Relaxed structures from a DFT study of interstitial La at the Lomer edge dislocation in Si (Fd-3m)

They can include metastable forms and reference structures, such as a clean host or a free molecule. Learned potentials proposed many of the starting structures, and made any amorphous part.

The defect in the dipole's cell (LaSi560, charge +2, net moment 0.8 μB), relaxed in r2SCAN:
561
Lattice="19.118 -19.3038 -1.9265 19.1181 19.3038 1.9234 0 0 15.3992" pbc="T T T"
Si 19.211 -17.248 0
Si 21.224 -15.864 -0.001
Si 17.403 -15.839 0.001
Si 15.896 -11.685 0
Si 19.634 -11.736 -0.002
Si 23.472 -11.73 -0.002
Si 12.131 -11.556 0.001
Si 25.451 -10.367 -0.002
Si 10.201 -10.292 0.001
Si 14.057 -10.294 -0.001
Si 17.785 -10.321 -0.001
Si 21.556 -10.34 -0.003
Si 8.275 -6.473 0
Si 12.113 -6.474 -0.001
Si 15.823 -6.31 -0.001
Si 19.525 -6.193 -0.002
Si 23.397 -6.157 -0.006
Si 31.333 -6.096 0.023
Si 27.342 -6.048 -0.005
Si 10.196 -5.238 0.001
Si 6.495 -5.023 0.001
Si 13.897 -5.022 0
Si 17.574 -4.811 -0.002
Si 21.387 -4.8 -0.003
Si 33.372 -4.757 0.008
Si 25.285 -4.719 -0.011
Si 9 -1.245 0
Si 11.379 -1.246 0.001
Si 5.419 -0.764 0.001
Si 14.957 -0.763 0
Si 1.557 -0.709 0.003
Si 18.82 -0.703 0.002
Si 22.682 -0.654 0.004
Si 35.931 -0.668 0.003
Si 26.55 -0.463 0.037
Si 32.001 -0.549 0.013
Si 29.365 -4.682 0.084
Si 18.86 -18.593 1.923
Si 17.59 -14.482 1.923
Si 21.401 -14.493 1.922
Si 19.539 -13.102 1.923
Si 23.399 -13.132 1.922
Si 15.826 -13.002 1.923
Si 10.196 -9.011 1.924
Si 14.052 -9.01 1.923
Si 17.783 -8.985 1.923
Si 21.554 -8.949 1.921
Si 25.447 -8.933 1.924
Si 29.317 -8.931 1.924
Si 8.267 -7.746 1.926
Si 12.131 -7.747 1.925
Si 15.897 -7.622 1.924
Si 19.627 -7.56 1.923
Si 23.471 -7.561 1.921
Si 27.375 -7.487 1.927
Si 10.191 -3.994 1.925
Si 6.585 -3.723 1.926
Si 13.797 -3.723 1.924
Si 17.376 -3.456 1.923
Si 21.202 -3.431 1.922
Si 25.15 -3.335 1.921
Si 33.483 -3.35 1.926
Si 29.319 -3.105 1.921
Si 8.504 -2.478 1.925
Si 11.879 -2.477 1.926
Si 4.991 -2.097 1.926
Si 15.392 -2.094 1.924
Si 19.187 -2.046 1.924
Si 23.043 -2.012 1.922
Si 35.585 -2.024 1.925
Si 27.033 -1.878 1.911
Si 31.585 -1.907 1.927
Si 7.94 1.896 1.925
Si 12.437 1.895 1.925
Si 3.946 2.023 1.926
Si 16.433 2.022 1.926
Si 20.289 2.059 1.926
Si 24.057 2.138 1.948
Si 34.537 2.103 1.928
Si 27.617 2.486 1.924
Si 30.999 2.459 1.917
Si 10.188 3.111 1.925
Si 6.047 3.346 1.925
Si 14.332 3.342 1.926
Si 18.278 3.435 1.926
Si 22.084 3.491 1.937
Si 25.692 3.727 1.926
Si 32.922 3.708 1.92
Si 29.318 3.987 1.921
Si 8.258 7.484 1.925
Si 12.132 7.477 1.927
Si 16.045 7.556 1.931
Si 19.868 7.576 1.929
Si 23.609 7.632 1.929
Si 27.384 7.748 1.925
Si 10.197 8.922 1.926
Si 14.071 8.91 1.936
Si 17.951 8.96 1.929
Si 21.721 8.989 1.928
Si 25.461 9.011 1.926
Si 23.688 12.992 1.925
Si 16.138 13.123 1.929
Si 19.992 13.106 1.926
Si 18.133 14.493 1.927
Si 21.94 14.488 1.925
Si 19.211 -17.248 3.846
Si 21.224 -15.864 3.847
Si 17.403 -15.839 3.845
Si 15.896 -11.685 3.845
Si 19.634 -11.736 3.847
Si 23.47 -11.731 3.847
Si 12.131 -11.557 3.845
Si 25.448 -10.369 3.847
Si 10.201 -10.292 3.848
Si 14.056 -10.295 3.847
Si 17.785 -10.322 3.847
Si 21.556 -10.339 3.847
Si 12.113 -6.474 3.849
Si 15.823 -6.31 3.848
Si 19.526 -6.193 3.847
Si 23.394 -6.161 3.847
Si 27.349 -6.03 3.848
Si 31.287 -6.043 3.848
Si 13.898 -5.022 3.849
Si 17.576 -4.811 3.848
Si 21.39 -4.802 3.847
Si 25.285 -4.733 3.847
Si 33.349 -4.749 3.848
Si 29.316 -4.569 3.848
Si 9 -1.244 3.85
Si 5.416 -0.764 3.85
Si 14.963 -0.764 3.848
Si 1.55 -0.709 3.85
Si 18.833 -0.705 3.848
Si 22.707 -0.661 3.847
Si 35.917 -0.668 3.847
Si 26.649 -0.537 3.847
Si 31.971 -0.548 3.847
Si 7.546 0.547 3.849
Si 12.833 0.546 3.85
Si 3.61 0.67 3.85
Si 16.773 0.67 3.85
Si 20.648 0.715 3.848
Si 24.509 0.781 3.848
Si 34.107 0.763 3.847
Si 28.115 1.245 3.846
Si 30.499 1.232 3.847
Si 10.19 4.571 3.85
Si 6.171 4.743 3.849
Si 21.898 4.847 3.849
Si 25.606 5.03 3.847
Si 33.016 5.011 3.846
Si 29.32 5.232 3.847
Si 8.231 6.037 3.849
Si 23.677 6.315 3.849
Si 27.399 6.469 3.848
Si 31.24 6.469 3.846
Si 25.459 10.296 3.849
Si 23.617 11.682 3.85
Si 22.127 15.843 3.849
Si 20.319 17.251 3.849
Si 8.274 -6.472 3.85
Si 10.195 -5.238 3.85
Si 6.492 -5.023 3.85
Si 11.38 -1.246 3.85
Si 14.21 4.738 3.85
Si 18.105 4.802 3.85
Si 12.151 6.031 3.85
Si 16.11 6.154 3.851
Si 19.955 6.213 3.85
Si 14.08 10.343 3.861
Si 17.961 10.348 3.852
Si 21.726 10.324 3.85
Si 16.047 11.726 3.855
Si 19.884 11.742 3.851
Si 12.16 11.784 3.87
Si 18.306 15.865 3.85
Si 24.058 2.137 5.747
Si 18.867 -18.592 5.769
Si 17.588 -14.482 5.768
Si 21.4 -14.494 5.772
Si 19.539 -13.102 5.772
Si 23.398 -13.133 5.772
Si 15.83 -12.996 5.772
Si 10.196 -9.013 5.773
Si 14.052 -9.011 5.772
Si 17.783 -8.986 5.771
Si 21.553 -8.95 5.773
Si 25.447 -8.934 5.771
Si 29.317 -8.931 5.771
Si 8.266 -7.747 5.774
Si 12.13 -7.748 5.774
Si 15.897 -7.622 5.773
Si 19.626 -7.561 5.772
Si 23.47 -7.561 5.774
Si 27.375 -7.487 5.768
Si 10.191 -3.993 5.775
Si 6.584 -3.723 5.775
Si 13.797 -3.723 5.773
Si 17.376 -3.456 5.772
Si 21.202 -3.431 5.772
Si 25.15 -3.335 5.772
Si 33.483 -3.35 5.769
Si 29.319 -3.105 5.775
Si 8.504 -2.478 5.774
Si 11.879 -2.477 5.775
Si 4.991 -2.096 5.775
Si 15.392 -2.094 5.774
Si 19.188 -2.046 5.773
Si 23.042 -2.012 5.772
Si 35.585 -2.023 5.769
Si 27.034 -1.879 5.784
Si 31.585 -1.907 5.768
Si 7.94 1.896 5.774
Si 12.437 1.894 5.774
Si 3.945 2.023 5.774
Si 16.433 2.022 5.773
Si 20.29 2.057 5.77
Si 34.537 2.103 5.765
Si 27.617 2.485 5.768
Si 30.999 2.459 5.777
Si 10.188 3.111 5.774
Si 6.047 3.346 5.774
Si 14.332 3.341 5.774
Si 18.28 3.433 5.773
Si 22.085 3.49 5.762
Si 25.692 3.727 5.769
Si 32.922 3.708 5.773
Si 29.318 3.987 5.772
Si 8.257 7.483 5.774
Si 12.13 7.477 5.774
Si 16.046 7.554 5.774
Si 19.868 7.576 5.772
Si 23.609 7.632 5.768
Si 27.384 7.748 5.769
Si 10.194 8.923 5.774
Si 14.072 8.906 5.774
Si 17.95 8.96 5.774
Si 21.721 8.988 5.772
Si 25.461 9.011 5.772
Si 23.685 12.993 5.774
Si 16.122 13.131 5.775
Si 19.984 13.109 5.774
Si 18.121 14.495 5.774
Si 21.934 14.488 5.774
Si 29.364 -4.681 7.612
Si 19.209 -17.249 7.695
Si 21.222 -15.863 7.697
Si 17.405 -15.834 7.695
Si 15.896 -11.683 7.697
Si 19.633 -11.737 7.697
Si 23.471 -11.73 7.697
Si 12.13 -11.556 7.696
Si 25.451 -10.367 7.697
Si 10.199 -10.292 7.698
Si 14.056 -10.294 7.698
Si 17.786 -10.32 7.697
Si 21.555 -10.341 7.698
Si 8.275 -6.474 7.699
Si 12.113 -6.475 7.698
Si 15.822 -6.31 7.697
Si 19.525 -6.193 7.696
Si 23.397 -6.157 7.7
Si 31.333 -6.096 7.672
Si 27.342 -6.048 7.7
Si 10.196 -5.238 7.699
Si 6.494 -5.024 7.699
Si 13.897 -5.022 7.698
Si 17.574 -4.811 7.697
Si 21.387 -4.8 7.698
Si 33.372 -4.757 7.687
Si 25.284 -4.72 7.705
Si 9 -1.245 7.699
Si 11.379 -1.246 7.7
Si 5.419 -0.764 7.699
Si 14.958 -0.763 7.697
Si 1.557 -0.709 7.697
Si 18.82 -0.703 7.695
Si 22.683 -0.655 7.691
Si 35.931 -0.668 7.69
Si 26.551 -0.464 7.658
Si 32.001 -0.549 7.682
Si 7.547 0.547 7.699
Si 12.83 0.547 7.699
Si 3.613 0.671 7.698
Si 16.766 0.672 7.698
Si 20.633 0.718 7.697
Si 24.455 0.821 7.661
Si 34.123 0.766 7.684
Si 28.102 1.241 7.689
Si 30.491 1.206 7.695
Si 10.189 4.571 7.698
Si 6.171 4.742 7.699
Si 14.21 4.737 7.698
Si 18.103 4.803 7.696
Si 21.897 4.847 7.682
Si 25.596 5.04 7.684
Si 33.019 5.021 7.69
Si 29.316 5.244 7.689
Si 8.231 6.036 7.699
Si 12.15 6.031 7.698
Si 16.109 6.155 7.696
Si 19.954 6.212 7.692
Si 23.669 6.323 7.692
Si 27.393 6.476 7.695
Si 31.24 6.475 7.694
Si 14.08 10.342 7.688
Si 17.963 10.345 7.697
Si 21.727 10.32 7.697
Si 25.459 10.293 7.697
Si 16.048 11.725 7.694
Si 19.885 11.74 7.697
Si 23.617 11.68 7.698
Si 12.16 11.784 7.679
Si 22.127 15.843 7.698
Si 18.306 15.865 7.697
Si 20.319 17.251 7.697
Si 29.584 -3.38 9.548
Si 18.87 -18.587 9.623
Si 17.586 -14.483 9.622
Si 21.399 -14.494 9.622
Si 19.538 -13.103 9.622
Si 23.398 -13.132 9.622
Si 15.828 -12.996 9.623
Si 10.196 -9.013 9.623
Si 14.053 -9.011 9.622
Si 17.784 -8.984 9.622
Si 21.555 -8.949 9.622
Si 25.451 -8.934 9.623
Si 29.326 -8.937 9.622
Si 8.267 -7.748 9.624
Si 12.131 -7.748 9.624
Si 15.897 -7.622 9.623
Si 19.628 -7.56 9.622
Si 23.474 -7.561 9.623
Si 27.384 -7.491 9.624
Si 10.191 -3.995 9.624
Si 6.59 -3.725 9.624
Si 13.791 -3.725 9.623
Si 17.359 -3.458 9.622
Si 21.16 -3.432 9.621
Si 33.597 -3.378 9.622
Si 25.061 -3.315 9.629
Si 8.506 -2.478 9.624
Si 11.875 -2.477 9.625
Si 5.001 -2.096 9.624
Si 15.381 -2.093 9.623
Si 19.161 -2.042 9.623
Si 22.984 -2.009 9.62
Si 31.732 -1.956 9.581
Si 35.645 -2.028 9.615
Si 26.775 -1.718 9.61
Si 7.939 1.896 9.624
Si 12.434 1.895 9.623
Si 3.944 2.023 9.623
Si 16.428 2.023 9.622
Si 20.279 2.063 9.618
Si 34.534 2.11 9.602
Si 24.028 2.166 9.577
Si 27.593 2.519 9.577
Si 30.996 2.478 9.59
Si 10.186 3.112 9.624
Si 6.046 3.346 9.623
Si 14.329 3.342 9.624
Si 18.271 3.439 9.623
Si 22.062 3.51 9.609
Si 32.924 3.723 9.618
Si 25.665 3.752 9.613
Si 29.31 4.003 9.619
Si 8.258 7.483 9.623
Si 12.132 7.477 9.622
Si 16.046 7.555 9.618
Si 19.873 7.569 9.621
Si 23.608 7.629 9.62
Si 27.382 7.748 9.62
Si 10.197 8.922 9.622
Si 14.071 8.909 9.613
Si 17.954 8.956 9.621
Si 21.721 8.987 9.622
Si 25.459 9.011 9.622
Si 23.688 12.991 9.622
Si 16.139 13.122 9.619
Si 19.993 13.104 9.621
Si 18.133 14.493 9.62
Si 21.94 14.488 9.623
Si 21.223 -15.863 11.548
Si 17.404 -15.834 11.55
Si 15.896 -11.683 11.548
Si 19.633 -11.737 11.548
Si 23.471 -11.731 11.547
Si 12.13 -11.556 11.549
Si 25.451 -10.369 11.547
Si 10.199 -10.292 11.549
Si 14.056 -10.293 11.548
Si 17.786 -10.32 11.547
Si 21.555 -10.341 11.547
Si 8.277 -6.475 11.549
Si 12.115 -6.475 11.548
Si 15.823 -6.311 11.547
Si 19.527 -6.193 11.547
Si 23.406 -6.156 11.547
Si 31.398 -6.141 11.547
Si 27.372 -6.043 11.547
Si 10.197 -5.239 11.55
Si 6.498 -5.024 11.55
Si 13.898 -5.022 11.549
Si 17.574 -4.811 11.547
Si 21.388 -4.797 11.547
Si 29.467 -4.761 11.548
Si 33.409 -4.768 11.547
Si 25.294 -4.715 11.547
La 29.122 -1.457 11.55
Si 8.998 -1.245 11.549
Si 11.377 -1.246 11.55
Si 5.419 -0.764 11.549
Si 14.951 -0.763 11.548
Si 1.559 -0.711 11.549
Si 18.804 -0.703 11.548
Si 22.639 -0.663 11.547
Si 35.941 -0.681 11.546
Si 32.057 -0.549 11.547
Si 26.337 -0.358 11.549
Si 7.547 0.548 11.549
Si 12.826 0.548 11.549
Si 3.614 0.672 11.549
Si 16.757 0.674 11.549
Si 20.609 0.727 11.549
Si 34.166 0.799 11.546
Si 24.324 0.908 11.547
Si 30.525 1.3 11.547
Si 28.005 1.357 11.546
Si 10.19 4.572 11.549
Si 6.171 4.743 11.549
Si 14.21 4.738 11.549
Si 18.1 4.806 11.549
Si 21.901 4.842 11.549
Si 25.595 5.039 11.547
Si 33.016 5.021 11.546
Si 29.314 5.244 11.547
Si 8.231 6.037 11.549
Si 12.152 6.032 11.548
Si 16.105 6.161 11.548
Si 19.956 6.21 11.549
Si 23.669 6.324 11.548
Si 27.391 6.476 11.547
Si 31.238 6.475 11.546
Si 14.091 10.33 11.537
Si 17.97 10.34 11.546
Si 21.73 10.319 11.547
Si 25.46 10.293 11.547
Si 16.056 11.719 11.543
Si 19.89 11.739 11.547
Si 23.618 11.68 11.548
Si 12.177 11.767 11.53
Si 22.144 15.841 11.548
Si 18.35 15.856 11.547
Si 20.343 17.251 11.546
Si 19.209 -17.249 11.551
Si 18.867 -18.592 13.476
Si 17.588 -14.482 13.476
Si 21.4 -14.494 13.473
Si 19.539 -13.103 13.473
Si 23.399 -13.132 13.472
Si 15.83 -12.996 13.473
Si 10.197 -9.013 13.474
Si 14.053 -9.011 13.473
Si 17.784 -8.985 13.473
Si 21.555 -8.949 13.471
Si 25.451 -8.934 13.471
Si 29.326 -8.937 13.473
Si 8.267 -7.747 13.475
Si 12.131 -7.748 13.474
Si 15.897 -7.622 13.473
Si 19.628 -7.56 13.472
Si 23.474 -7.561 13.47
Si 27.384 -7.491 13.47
Si 10.191 -3.995 13.474
Si 6.59 -3.725 13.475
Si 13.791 -3.724 13.474
Si 17.358 -3.457 13.472
Si 21.16 -3.431 13.473
Si 29.587 -3.381 13.547
Si 33.599 -3.378 13.472
Si 25.059 -3.314 13.465
Si 8.506 -2.478 13.475
Si 11.875 -2.477 13.475
Si 5.001 -2.096 13.475
Si 15.381 -2.093 13.474
Si 19.16 -2.042 13.474
Si 22.982 -2.008 13.475
Si 31.733 -1.957 13.513
Si 35.646 -2.028 13.478
Si 26.774 -1.718 13.486
Si 7.939 1.897 13.474
Si 12.434 1.896 13.475
Si 3.944 2.023 13.475
Si 16.428 2.024 13.476
Si 20.278 2.064 13.478
Si 34.534 2.11 13.49
Si 24.028 2.165 13.517
Si 27.593 2.519 13.515
Si 30.997 2.479 13.504
Si 10.187 3.113 13.474
Si 6.046 3.346 13.474
Si 14.329 3.343 13.476
Si 18.27 3.441 13.477
Si 22.062 3.51 13.49
Si 32.925 3.723 13.474
Si 25.665 3.753 13.481
Si 29.31 4.004 13.474
Si 8.259 7.483 13.474
Si 12.134 7.476 13.474
Si 16.043 7.558 13.475
Si 19.872 7.57 13.476
Si 23.608 7.63 13.475
Si 27.381 7.748 13.473
Si 10.2 8.92 13.474
Si 14.069 8.915 13.474
Si 17.953 8.957 13.475
Si 21.721 8.988 13.475
Si 25.459 9.011 13.474
Si 23.693 12.989 13.473
Si 16.164 13.11 13.473
Si 20.004 13.101 13.473
Si 18.15 14.491 13.473
Si 21.948 14.487 13.473
Si 7.548 0.548 15.4
Si 12.83 0.547 15.4
Si 3.614 0.671 15.401
Si 16.765 0.672 15.401
Si 20.632 0.719 15.401
Si 24.455 0.822 15.435
Si 34.123 0.766 15.408
Si 28.102 1.241 15.403
Si 30.491 1.206 15.398
Si 10.19 4.572 15.4
Si 6.171 4.743 15.399
Si 14.21 4.738 15.401
Si 18.1 4.807 15.403
Si 21.896 4.848 15.415
Si 25.595 5.041 15.409
Si 33.019 5.021 15.402
Si 29.316 5.244 15.403
Si 8.232 6.037 15.399
Si 12.152 6.032 15.4
Si 16.105 6.162 15.402
Si 19.952 6.214 15.407
Si 23.668 6.324 15.404
Si 27.393 6.476 15.399
Si 31.24 6.475 15.398
Si 14.091 10.33 15.411
Si 17.968 10.342 15.402
Si 21.73 10.32 15.401
Si 25.461 10.293 15.399
Si 16.055 11.721 15.404
Si 19.889 11.74 15.401
Si 23.619 11.68 15.399
Si 12.177 11.767 15.417
Si 22.144 15.841 15.399
Si 18.351 15.856 15.4
Si 20.343 17.251 15.4
